Relaxed structures from a DFT study of these cases:
- an O vacancy with added 2 H near the interface of amorphous HfO2 on amorphous InGa3Zn2O8
- an O vacancy near the interface of amorphous HfO2 on amorphous InGa3Zn2O8

They can include metastable forms and reference structures, such as a clean host or a free molecule. Learned potentials proposed many of the starting structures, and made any amorphous part.

A periodic cell (Ga30H2Hf40In10O159Zn20, charge +3, net moment 1 μB), relaxed in r2SCAN:
261
Lattice="11 0 0 0 11 0 0 0 25.96" pbc="T T T"
Ga 0.842 4.838 0.225
O 0.639 1.325 0.355
Ga 1.826 9.341 0.542
O 4.434 5.818 0.594
O 4.293 0.007 0.652
O 0.614 7.973 0.762
O 10.258 5.816 0.947
O 3.491 8.481 0.858
Zn 4.813 1.898 1.061
In 9.748 2.424 1.103
O 7.682 9.959 1.322
O 1.839 5.475 1.691
Zn 7.291 0.824 1.761
O 7.136 5.79 1.767
Zn 7.065 7.938 1.813
In 9.77 9.821 1.844
O 1.015 10.338 1.914
Ga 1.413 1.271 2.123
Ga 4.501 9.758 2.08
O 3.165 2.011 2.18
O 6.318 2.502 2.211
Ga 0.544 6.761 2.278
O 9.033 7.772 2.28
O 0.594 3.012 2.367
In 3.508 6.734 2.401
O 9.339 0.861 2.505
Ga 8.911 5.6 2.515
O 8.931 3.714 2.565
Zn 5.98 4.397 2.639
Zn 2.636 3.814 2.711
O 5.229 8.051 2.844
O 5.755 10.995 3.001
O 1.759 7.849 3.117
O 4.24 4.89 3.362
O 3.332 10.152 3.449
O 10.605 5.797 3.554
Zn 4.065 0.975 3.702
Ga 1.518 9.636 3.721
Zn 7.805 2.689 3.752
Ga 0.154 4.051 3.872
O 10.313 9.61 3.974
O 1.189 0.735 4.053
O 8.194 6.051 4.266
In 10.12 0.743 4.538
In 9.073 7.932 4.481
Ga 6.741 10.616 4.481
O 1.891 4.237 4.563
Ga 5.437 7.862 4.706
O 7.11 8.854 4.664
O 6.531 3.664 4.838
O 8.028 0.963 4.947
O 3.474 6.882 4.872
O 10.191 2.953 5.01
O 3.721 1.957 5.25
Ga 3.448 5.04 5.165
Ga 7.226 5.196 5.523
O 1.623 9.298 5.582
O 5.906 6.429 5.714
O 5.899 0.192 6.007
In 1.946 1.223 6.003
Zn 5.113 2.912 6.099
Ga 2.763 8.007 6.121
O 4.58 8.667 6.346
O 9.733 7.881 6.453
O 10.836 0.3 6.557
Zn 0.025 9.284 6.684
Ga 7.468 1.046 6.804
Ga 10.456 3.367 6.787
O 4.109 4.509 6.824
Ga 4.752 10.342 7.135
O 7.933 5.154 7.238
O 1.087 2.648 7.268
O 10.522 5.115 7.291
Zn 5.659 7.202 7.416
O 3.046 10.996 7.394
O 6.342 2.339 7.507
O 9.115 2.273 7.568
Ga 9.119 6.586 7.606
O 2.035 7.425 7.709
O 8.337 10.705 7.8
Ga 9.954 0.587 8.221
Zn 0.931 5.866 8.237
O 7.404 7.601 8.261
In 7.724 3.579 8.646
O 5.79 10.388 8.644
O 0.381 9.821 8.661
Ga 4.231 4.636 8.758
O 4.559 6.611 8.895
Ga 7.461 9.379 8.881
Ga 2.2 10.309 8.889
Zn 1.781 2.614 8.983
O 3.787 2.843 9.138
Zn 5.459 1.532 9.15
O 10.196 6.887 9.198
Ga 2.855 7.368 9.443
O 6.044 4.576 9.624
O 2.363 5.447 9.568
O 3.475 9.153 9.559
O 1.962 0.753 9.959
O 7.19 2 10.025
Ga 10.718 8.669 9.999
O 9.911 0.996 10.053
In 6.337 6.617 10.2
O 8.953 9.296 10.156
O 8.863 4.155 10.437
O 6.438 8.809 10.52
O 1.337 7.841 10.601
O 1.103 3.109 10.711
Ga 9.561 5.873 10.667
Ga 4.878 9.882 10.653
O 4.871 0.709 10.804
Ga 8.294 0.899 11
Zn 0.504 0.435 11.138
In 3.317 1.978 11.192
O 8.155 6.831 11.242
Ga 1.826 4.762 11.324
Zn 7.13 3.458 11.456
O 0.009 5.327 11.647
O 3.515 4.016 11.668
Ga 7.968 8.758 11.725
In 10.219 3.135 11.925
O 5.086 6.666 11.884
O 0.088 9.616 11.885
O 7.76 10.641 12.236
O 4.496 9.363 12.375
O 8.245 2.101 12.485
Ga 4.683 5.055 12.529
Ga 1.114 8.057 12.489
O 10.88 1.295 12.788
O 2.133 6.355 12.844
O 2.71 0.933 12.89
O 6.179 4.07 12.949
Zn 5.669 8.057 13.177
O 1.291 3.711 13.293
O 10.566 7.382 13.376
Zn 10.261 10.431 13.422
O 7.577 8.233 13.452
Zn 3.398 10.237 13.558
O 9.71 4.213 13.737
Hf 0.286 5.514 13.804
Hf 7.371 0.828 14.041
Hf 1.446 1.924 14.06
O 2.046 8.634 14.094
O 4.316 5.227 14.408
Zn 8.865 7.295 14.509
Hf 3.162 6.916 14.691
O 5.643 2.022 14.753
O 8.866 10.682 14.752
Hf 5.806 4.012 14.984
O 4.907 7.932 14.98
O 0.497 10.914 15.071
O 6.072 10.621 15.215
O 8.367 2.138 15.325
O 7.441 5.065 15.393
O 1.676 5.637 15.362
O 2.885 2.317 15.521
O 3.261 10.536 15.475
O 0.137 2.384 15.633
O 10.111 5.934 15.579
Hf 9.278 3.984 15.719
Hf 4.562 0.908 16.119
Hf 9.874 0.868 16.087
Hf 1.534 9.51 16.084
O 7.84 7.678 16.259
Hf 6.133 8.921 16.367
O 2.62 7.689 16.597
O 10.936 8.152 16.688
Hf 0.678 6.261 17.015
Hf 1.799 3.039 17.109
O 5.556 4.209 17.081
O 10.993 4.165 17.105
Hf 7.042 5.901 17.354
O 10.116 10.448 17.53
O 5.995 1.268 17.574
O 8.482 4.416 17.593
O 5.415 7.31 17.601
O 4.869 9.895 17.73
Hf 9.138 8.55 17.76
O 7.47 9.745 17.846
O 9.489 1.915 17.875
O 3.537 1.996 17.9
O 2.205 10.081 17.875
O 2.204 4.859 18.023
Hf 3.628 8.307 18.343
O 1.039 1.767 18.459
Hf 5.357 2.875 18.677
O 8.27 6.908 18.68
Hf 10.007 3.704 18.844
H 4.42 5.907 18.876
O 10.74 5.853 18.882
O 1.732 7.579 19.074
Hf 6.472 0.024 19.223
Hf 10.108 0.507 19.25
Hf 2.7 0.574 19.297
H 7.753 4.832 19.512
O 10.139 8.511 19.544
O 3.938 6.346 19.598
O 6.969 2.162 19.769
Hf 1.705 5.644 19.881
O 4.659 1.001 19.967
O 8.556 4.621 20.084
O 3.321 9.503 20.077
O 8.4 10.857 20.105
O 0.823 10.888 20.193
O 0.594 3.974 20.282
O 4.553 3.627 20.398
Hf 9.489 6.611 20.433
O 9.801 2.191 20.48
Hf 0.982 8.849 20.559
O 6.179 9.824 20.926
O 2.401 1.841 21.021
O 0.391 6.869 21.267
O 8.081 7.729 21.316
Hf 7.619 3.161 21.415
Hf 4.632 5.343 21.515
Hf 0.54 2.353 21.554
O 2.584 5.618 21.694
Hf 8.143 9.673 21.828
O 6.633 4.898 21.899
Hf 4.403 9.12 21.871
O 10.31 9.53 21.928
Hf 4.221 2.035 21.991
O 5.297 7.235 22.004
O 2.302 8.476 22.137
O 9.147 5.614 22.335
O 4.22 0.038 22.494
O 6.237 2.154 22.522
Hf 7.287 6.67 22.93
O 8.708 2.797 23.041
O 4.188 3.967 22.963
O 0.471 3.529 23.117
Hf 1.589 6.803 23.098
O 0.454 0.962 23.183
O 7.275 8.686 23.495
O 8.701 10.77 23.504
Hf 10.696 10.179 23.772
Hf 9.614 4.449 23.949
O 3.153 1.733 23.991
O 0.282 8.207 23.951
O 4.31 8.996 23.98
O 3.15 6.387 24.27
O 5.835 5.961 24.399
Hf 7.109 2.191 24.494
O 0.314 5.806 24.529
Hf 3.915 10.906 24.579
O 6.077 0.303 24.673
Hf 1.26 2.205 24.658
O 8.544 6.415 24.653
Hf 4.128 4.503 24.928
O 1.906 10.283 24.926
O 8.011 3.915 25.142
Hf 7.508 9.965 25.173
Hf 4.666 7.489 25.296
O 5.408 2.998 25.439
Hf 10.176 7.368 25.432
O 10.664 3.489 25.515
O 2.313 3.833 25.491
O 9.617 9.412 25.53
O 8.231 1.239 25.889
Zn 7.118 5.454 25.864
O 6.353 8.335 25.942

A periodic cell (Ga30H2Hf40In10O159Zn20, charge +3, net moment 1 μB), relaxed in r2SCAN:
261
Lattice="11 0 0 0 11 0 0 0 25.96" pbc="T T T"
Ga 0.853 4.859 0.225
O 0.652 1.347 0.349
Ga 1.831 9.359 0.549
O 4.293 0.001 0.645
O 4.521 5.757 0.66
O 0.623 7.99 0.767
O 3.486 8.473 0.888
Zn 4.783 1.894 1.022
O 10.266 5.829 0.953
In 9.75 2.446 1.099
O 7.677 9.983 1.318
Zn 7.286 0.867 1.74
O 1.846 5.504 1.693
O 7.179 5.869 1.708
Zn 7.085 7.98 1.801
In 9.772 9.845 1.851
O 1.016 10.359 1.915
Ga 1.405 1.291 2.126
O 6.25 2.597 2.15
Ga 4.508 9.78 2.096
O 3.158 2.026 2.175
Zn 5.8 4.545 2.196
Ga 0.522 6.778 2.281
O 9.061 7.802 2.292
O 0.587 3.035 2.368
O 9.332 0.876 2.48
O 8.88 3.715 2.541
Ga 8.902 5.592 2.526
In 3.479 6.772 2.454
Zn 2.652 3.837 2.705
O 5.234 8.075 2.85
O 5.761 0.05 2.994
O 1.719 7.869 3.147
O 4.262 4.91 3.353
O 3.328 10.172 3.454
O 10.593 5.793 3.557
Zn 4.05 1.002 3.712
Zn 7.615 2.806 3.672
Ga 1.498 9.667 3.732
Ga 0.187 4.068 3.892
O 10.306 9.64 3.992
O 1.171 0.748 4.054
O 8.166 6.052 4.265
In 10.089 0.792 4.522
In 9.07 7.938 4.481
Ga 6.74 10.634 4.476
O 1.923 4.269 4.555
Ga 5.455 7.866 4.712
O 7.109 8.868 4.662
O 8.012 0.972 4.936
O 3.476 6.892 4.859
O 10.231 2.964 5.016
O 6.584 3.562 5.061
Ga 3.492 5.046 5.167
O 3.69 1.959 5.271
Ga 7.216 5.179 5.535
O 1.626 9.319 5.596
O 5.892 6.418 5.716
O 5.883 0.197 6.004
In 1.918 1.21 6.017
Ga 2.761 8.014 6.115
Zn 5.074 2.883 6.166
O 4.58 8.663 6.351
O 9.726 7.881 6.454
O 10.816 0.311 6.559
Zn 0.006 9.3 6.668
Ga 7.455 1.075 6.78
Ga 10.445 3.373 6.793
O 4.095 4.515 6.848
Ga 4.748 10.341 7.136
O 1.07 2.646 7.286
O 10.52 5.122 7.285
O 7.922 5.168 7.265
Zn 5.654 7.192 7.423
O 3.045 10.996 7.404
O 6.31 2.3 7.571
O 9.093 2.285 7.563
Ga 9.113 6.587 7.61
O 2.047 7.403 7.702
O 8.309 10.722 7.801
Ga 9.926 0.6 8.213
Zn 0.941 5.85 8.223
O 7.397 7.605 8.264
In 7.699 3.576 8.653
O 0.38 9.799 8.656
O 5.769 10.357 8.661
Ga 4.22 4.631 8.781
O 4.561 6.607 8.913
Ga 7.456 9.38 8.88
Ga 2.191 10.3 8.886
Zn 1.767 2.61 8.996
Zn 5.46 1.503 9.183
O 3.772 2.838 9.156
O 10.192 6.874 9.204
Ga 2.849 7.358 9.442
O 2.363 5.437 9.579
O 3.455 9.141 9.567
O 6.034 4.567 9.656
O 1.946 0.74 9.962
O 9.905 0.992 10.049
Ga 10.711 8.648 9.987
O 7.187 1.998 10.058
In 6.334 6.611 10.215
O 8.951 9.291 10.153
O 8.858 4.142 10.448
O 6.44 8.794 10.533
O 1.325 7.817 10.606
Ga 4.874 9.863 10.643
O 1.112 3.1 10.736
Ga 9.561 5.857 10.671
O 4.861 0.69 10.826
Ga 8.298 0.893 11.011
Zn 0.485 0.399 11.128
In 3.303 1.965 11.189
O 8.159 6.822 11.249
Ga 1.835 4.76 11.343
Zn 7.132 3.453 11.475
O 3.519 3.993 11.699
O -0.001 5.301 11.666
Ga 7.974 8.746 11.727
In 10.215 3.128 11.94
O 5.101 6.626 11.919
O 0.076 9.587 11.896
O 7.776 10.629 12.247
O 4.49 9.325 12.361
O 8.246 2.09 12.505
Ga 1.101 8.024 12.489
Ga 4.695 5.017 12.564
O 10.854 1.261 12.781
O 2.132 6.31 12.837
O 2.696 0.897 12.877
O 6.201 4.048 12.995
Zn 5.679 8.046 13.177
O 1.282 3.675 13.316
O 10.566 7.349 13.398
Zn 10.241 10.394 13.427
O 7.587 8.221 13.46
Zn 3.388 10.202 13.533
O 9.71 4.187 13.779
Hf 0.286 5.481 13.825
Hf 7.376 0.82 14.048
Hf 1.419 1.869 14.034
O 2.045 8.595 14.085
O 4.324 5.182 14.455
Zn 8.864 7.26 14.51
Hf 3.166 6.89 14.68
O 5.64 2.007 14.784
O 8.86 10.663 14.761
Hf 5.837 3.992 15.018
O 4.906 7.902 14.974
O 0.506 10.9 15.084
O 6.073 10.588 15.198
O 8.366 2.122 15.343
O 7.464 5.049 15.429
O 1.678 5.631 15.371
O 2.849 2.208 15.515
O 3.28 10.469 15.454
O 0.128 2.372 15.64
O 10.123 5.905 15.616
Hf 9.319 3.948 15.778
Hf 4.575 0.837 16.113
Hf 9.868 0.839 16.096
Hf 1.563 9.486 16.086
O 7.848 7.621 16.271
Hf 6.125 8.887 16.365
O 2.625 7.629 16.609
O 10.927 8.145 16.668
Hf 0.677 6.294 17.019
Hf 1.757 2.887 17.075
O 0.1 4.161 17.159
O 5.606 4.199 17.172
Hf 7.092 5.909 17.371
O 10.095 10.42 17.52
O 6.013 1.203 17.556
O 8.512 4.42 17.619
O 5.443 7.271 17.572
O 4.869 9.832 17.719
Hf 9.148 8.536 17.777
O 7.473 9.706 17.836
O 3.549 1.946 17.883
O 9.526 1.916 17.871
H 3.302 5.103 17.887
O 2.215 10.035 17.869
O 2.374 4.828 17.977
O 1.067 1.592 18.38
Hf 3.656 8.188 18.393
Hf 5.332 2.775 18.679
O 8.258 6.893 18.703
Hf 10.021 3.715 18.907
O 10.791 5.845 18.895
O 1.703 7.574 19.049
Hf 10.161 0.49 19.237
H 5.566 5.772 19.24
Hf 6.514 10.989 19.219
Hf 2.746 0.481 19.299
O 10.143 8.502 19.539
O 6.998 2.201 19.727
O 3.854 6.382 19.651
O 4.71 0.971 19.938
Hf 1.723 5.699 19.985
O 3.358 9.483 20.069
O 8.427 10.86 20.087
O 0.783 3.901 20.175
O 8.777 4.578 20.198
O 0.863 10.851 20.204
O 4.597 3.605 20.381
Hf 9.447 6.533 20.447
O 9.928 2.143 20.455
Hf 0.95 8.833 20.569
O 6.198 9.816 20.915
O 2.46 1.789 20.993
Hf 7.626 3.28 21.336
O 0.395 6.826 21.282
O 8.09 7.745 21.308
Hf 4.624 5.412 21.406
Hf 0.619 2.343 21.539
O 6.622 4.98 21.823
O 2.57 5.591 21.785
Hf 8.164 9.683 21.82
Hf 4.411 9.125 21.873
O 10.327 9.529 21.931
Hf 4.262 2.06 21.995
O 5.298 7.26 22.015
O 2.307 8.469 22.127
O 9.118 5.704 22.415
O 4.245 0.042 22.495
O 6.256 2.182 22.495
O 4.213 4 22.923
Hf 7.273 6.717 22.937
O 8.711 2.855 22.967
O 0.481 3.541 23.091
Hf 1.604 6.823 23.145
O 0.492 0.97 23.178
O 7.267 8.732 23.479
O 8.724 10.794 23.499
Hf 10.712 10.2 23.778
Hf 9.633 4.449 23.921
O 3.171 1.754 23.984
O 0.292 8.23 23.962
O 4.31 8.986 23.998
Hf 7.119 2.212 24.441
O 5.818 5.981 24.397
O 3.132 6.406 24.359
O 0.31 5.822 24.531
Hf 3.926 10.911 24.566
O 6.082 0.324 24.66
Hf 1.274 2.229 24.657
O 8.521 6.508 24.689
Hf 4.148 4.506 24.874
O 1.919 10.293 24.93
O 8.016 3.942 25.093
Hf 7.518 9.995 25.167
Hf 4.665 7.497 25.34
O 5.416 3.003 25.402
Hf 10.18 7.389 25.441
O 10.673 3.507 25.509
O 2.326 3.856 25.479
O 9.629 9.443 25.535
Zn 7.173 5.512 25.811
O 8.223 1.27 25.876
O 6.35 8.369 25.93

A periodic cell (Ga30H2Hf40In10O159Zn20, charge +2), relaxed in r2SCAN:
261
Lattice="11 0 0 0 11 0 0 0 25.96" pbc="T T T"
Ga 0.838 4.829 0.242
O 0.631 1.321 0.37
Ga 1.823 9.33 0.56
O 4.508 5.729 0.674
O 4.288 10.977 0.662
O 0.589 7.986 0.796
O 3.475 8.44 0.894
Zn 4.784 1.869 1.031
O 10.256 5.805 0.972
In 9.736 2.424 1.106
O 7.67 9.959 1.323
Zn 7.279 0.844 1.735
O 1.838 5.495 1.701
O 7.171 5.839 1.712
Zn 7.081 7.955 1.801
In 9.771 9.822 1.842
O 1.024 10.342 1.925
Ga 1.403 1.278 2.13
Ga 4.508 9.757 2.1
O 3.158 2.011 2.183
O 6.248 2.575 2.169
Zn 5.803 4.519 2.228
Ga 0.517 6.765 2.294
O 9.049 7.784 2.298
O 0.591 3.029 2.371
O 9.33 0.853 2.484
Ga 8.898 5.58 2.529
In 3.475 6.758 2.458
O 8.887 3.7 2.56
Zn 2.647 3.822 2.712
O 5.236 8.058 2.854
O 5.759 0.033 2.996
O 1.718 7.853 3.159
O 4.254 4.902 3.363
O 3.333 10.148 3.465
O 10.588 5.787 3.572
Zn 4.047 0.982 3.717
Zn 7.622 2.781 3.684
Ga 1.498 9.653 3.734
Ga 0.181 4.059 3.891
O 10.31 9.628 3.983
O 1.175 0.742 4.055
O 8.159 6.056 4.26
In 10.094 0.779 4.521
In 9.074 7.935 4.481
Ga 6.747 10.632 4.475
O 1.916 4.265 4.56
Ga 5.456 7.868 4.714
O 7.113 8.868 4.671
O 8.016 0.977 4.93
O 3.476 6.895 4.872
O 10.242 2.954 5.024
O 6.572 3.576 5.042
Ga 3.478 5.05 5.17
O 3.684 1.947 5.271
Ga 7.215 5.184 5.53
O 1.635 9.327 5.599
O 5.893 6.422 5.72
O 5.885 0.212 5.991
In 1.916 1.197 6.026
Ga 2.771 8.026 6.128
Zn 5.069 2.886 6.151
O 4.589 8.678 6.346
O 9.745 7.889 6.448
O 10.823 0.303 6.55
Zn 0.031 9.294 6.697
Ga 7.458 1.083 6.779
Ga 10.465 3.381 6.797
O 4.085 4.512 6.841
Ga 4.758 10.357 7.134
O 7.946 5.183 7.246
O 1.071 2.625 7.305
O 10.545 5.132 7.281
O 3.054 0.001 7.418
Zn 5.669 7.216 7.42
O 9.1 2.294 7.548
O 6.315 2.321 7.551
Ga 9.132 6.601 7.608
O 2.052 7.439 7.718
O 8.326 10.73 7.783
Ga 9.94 0.615 8.199
Zn 0.944 5.881 8.244
O 7.41 7.626 8.255
In 7.713 3.596 8.633
O 5.791 10.392 8.641
O 0.416 9.82 8.667
Ga 4.224 4.654 8.768
O 4.557 6.631 8.89
Ga 7.465 9.403 8.874
Ga 2.221 10.326 8.924
Zn 1.783 2.627 9.016
Zn 5.465 1.526 9.165
O 3.78 2.867 9.172
O 10.213 6.898 9.195
Ga 2.864 7.383 9.462
O 6.038 4.603 9.6
O 2.364 5.463 9.584
O 3.485 9.167 9.609
O 1.983 0.774 9.991
O 9.927 0.991 10.025
O 7.21 2.007 10.019
Ga 10.742 8.681 10.009
O 8.971 9.301 10.144
In 6.337 6.639 10.195
O 8.878 4.167 10.413
O 6.449 8.83 10.516
O 1.35 7.844 10.62
O 1.056 3.141 10.717
Ga 9.561 5.88 10.655
Ga 4.892 9.898 10.691
O 4.877 0.727 10.809
Ga 8.328 0.918 10.99
Zn 0.503 0.458 11.137
In 3.337 1.997 11.232
O 8.156 6.844 11.225
Ga 1.792 4.777 11.34
Zn 7.144 3.451 11.427
O 3.479 4.041 11.703
O 10.994 5.383 11.68
Ga 7.982 8.767 11.711
O 5.038 6.752 11.846
O 0.115 9.624 11.89
In 10.206 3.171 11.979
O 7.771 10.651 12.207
O 4.563 9.452 12.438
O 8.275 2.118 12.468
Ga 4.662 5.13 12.484
Ga 1.151 8.082 12.519
O 10.869 1.29 12.781
O 6.197 4.185 12.831
O 2.715 0.966 12.931
O 2.132 6.388 12.876
Zn 5.686 8.082 13.2
O 1.226 3.729 13.298
O 10.603 7.441 13.45
O 7.598 8.242 13.436
Zn 10.318 10.419 13.451
Zn 3.479 10.306 13.658
O 9.658 4.272 13.766
Hf 0.27 5.545 13.846
Hf 7.38 0.784 14.008
Hf 1.405 1.933 14.077
O 2.114 8.687 14.121
O 5.651 1.977 14.419
O 4.352 5.271 14.37
Zn 8.898 7.367 14.536
Hf 3.193 6.935 14.716
O 8.903 10.646 14.746
Hf 5.821 3.977 14.861
O 4.924 7.989 14.998
O 0.549 10.951 15.097
O 8.325 2.117 15.318
O 6.119 10.663 15.282
O 1.684 5.664 15.374
O 2.795 2.368 15.528
O 7.365 5.029 15.51
O 0.032 2.41 15.598
O 10.103 5.923 15.632
O 3.344 10.655 15.578
Hf 9.289 3.948 15.762
Hf 4.633 1.172 16.035
Hf 9.851 0.855 16.095
Hf 1.613 9.547 16.111
O 7.879 7.7 16.267
Hf 6.156 8.945 16.425
O 2.677 7.694 16.617
O 5.179 3.404 16.669
O 0.006 8.145 16.688
Hf 0.702 6.24 17.049
O 0.004 4.148 17.137
Hf 1.789 3.014 17.168
Hf 7.158 5.947 17.423
O 5.457 7.185 17.547
O 10.203 10.427 17.51
O 5.931 1.119 17.603
O 8.489 4.388 17.622
Hf 9.226 8.565 17.758
O 7.563 9.766 17.822
O 9.455 1.874 17.882
O 2.264 10.012 17.926
O 3.459 1.917 17.955
O 2.232 4.84 18.039
O 5.013 9.685 17.997
Hf 3.663 8.205 18.393
O 0.996 1.688 18.465
Hf 5.303 2.792 18.659
H 6.059 4.769 18.67
O 8.316 6.93 18.694
Hf 9.982 3.68 18.901
O 10.771 5.825 18.916
H 4.526 5.855 18.935
O 1.752 7.519 19.103
Hf 10.127 0.469 19.245
Hf 6.466 10.944 19.232
Hf 2.694 0.513 19.323
O 10.182 8.508 19.541
O 3.99 6.311 19.612
O 6.96 2.154 19.728
Hf 1.714 5.591 19.912
O 4.66 0.975 19.994
O 3.299 9.437 20.136
O 8.406 10.818 20.112
O 8.758 4.573 20.207
O 0.826 10.843 20.224
O 0.668 3.898 20.28
O 4.527 3.595 20.409
O 9.835 2.118 20.48
Hf 9.476 6.516 20.464
Hf 0.992 8.805 20.577
O 6.178 9.793 20.965
O 2.406 1.782 21.053
Hf 7.647 3.216 21.306
O 0.389 6.819 21.299
O 8.079 7.712 21.307
Hf 4.64 5.31 21.525
Hf 0.55 2.303 21.56
O 2.602 5.62 21.726
Hf 8.152 9.653 21.826
O 6.64 4.92 21.859
Hf 4.4 9.092 21.893
Hf 4.25 2.008 21.977
O 5.282 7.216 22.019
O 10.31 9.496 21.954
O 2.289 8.454 22.196
O 9.134 5.691 22.436
O 4.221 0.012 22.518
O 6.247 2.159 22.499
Hf 7.279 6.684 22.936
O 8.713 2.817 22.975
O 4.187 3.944 22.975
O 0.475 3.503 23.124
Hf 1.585 6.785 23.124
O 0.457 0.938 23.213
O 7.259 8.69 23.495
O 8.698 10.766 23.513
Hf 10.691 10.159 23.784
Hf 9.627 4.412 23.923
O 3.154 1.718 24.027
O 0.284 8.192 23.983
O 4.305 8.958 24.018
Hf 7.113 2.184 24.433
O 5.805 5.946 24.401
O 3.125 6.354 24.353
O 0.305 5.789 24.551
Hf 3.912 10.886 24.582
O 6.072 0.298 24.673
Hf 1.262 2.192 24.671
O 8.506 6.484 24.706
Hf 4.125 4.47 24.925
O 1.911 10.265 24.947
O 8.005 3.914 25.092
Hf 7.501 9.959 25.168
Hf 4.652 7.462 25.33
O 5.415 2.976 25.423
Hf 10.17 7.354 25.447
O 10.657 3.483 25.527
O 2.312 3.817 25.522
O 9.61 9.41 25.542
Zn 7.157 5.478 25.813
O 8.213 1.253 25.887
O 6.33 8.337 25.945
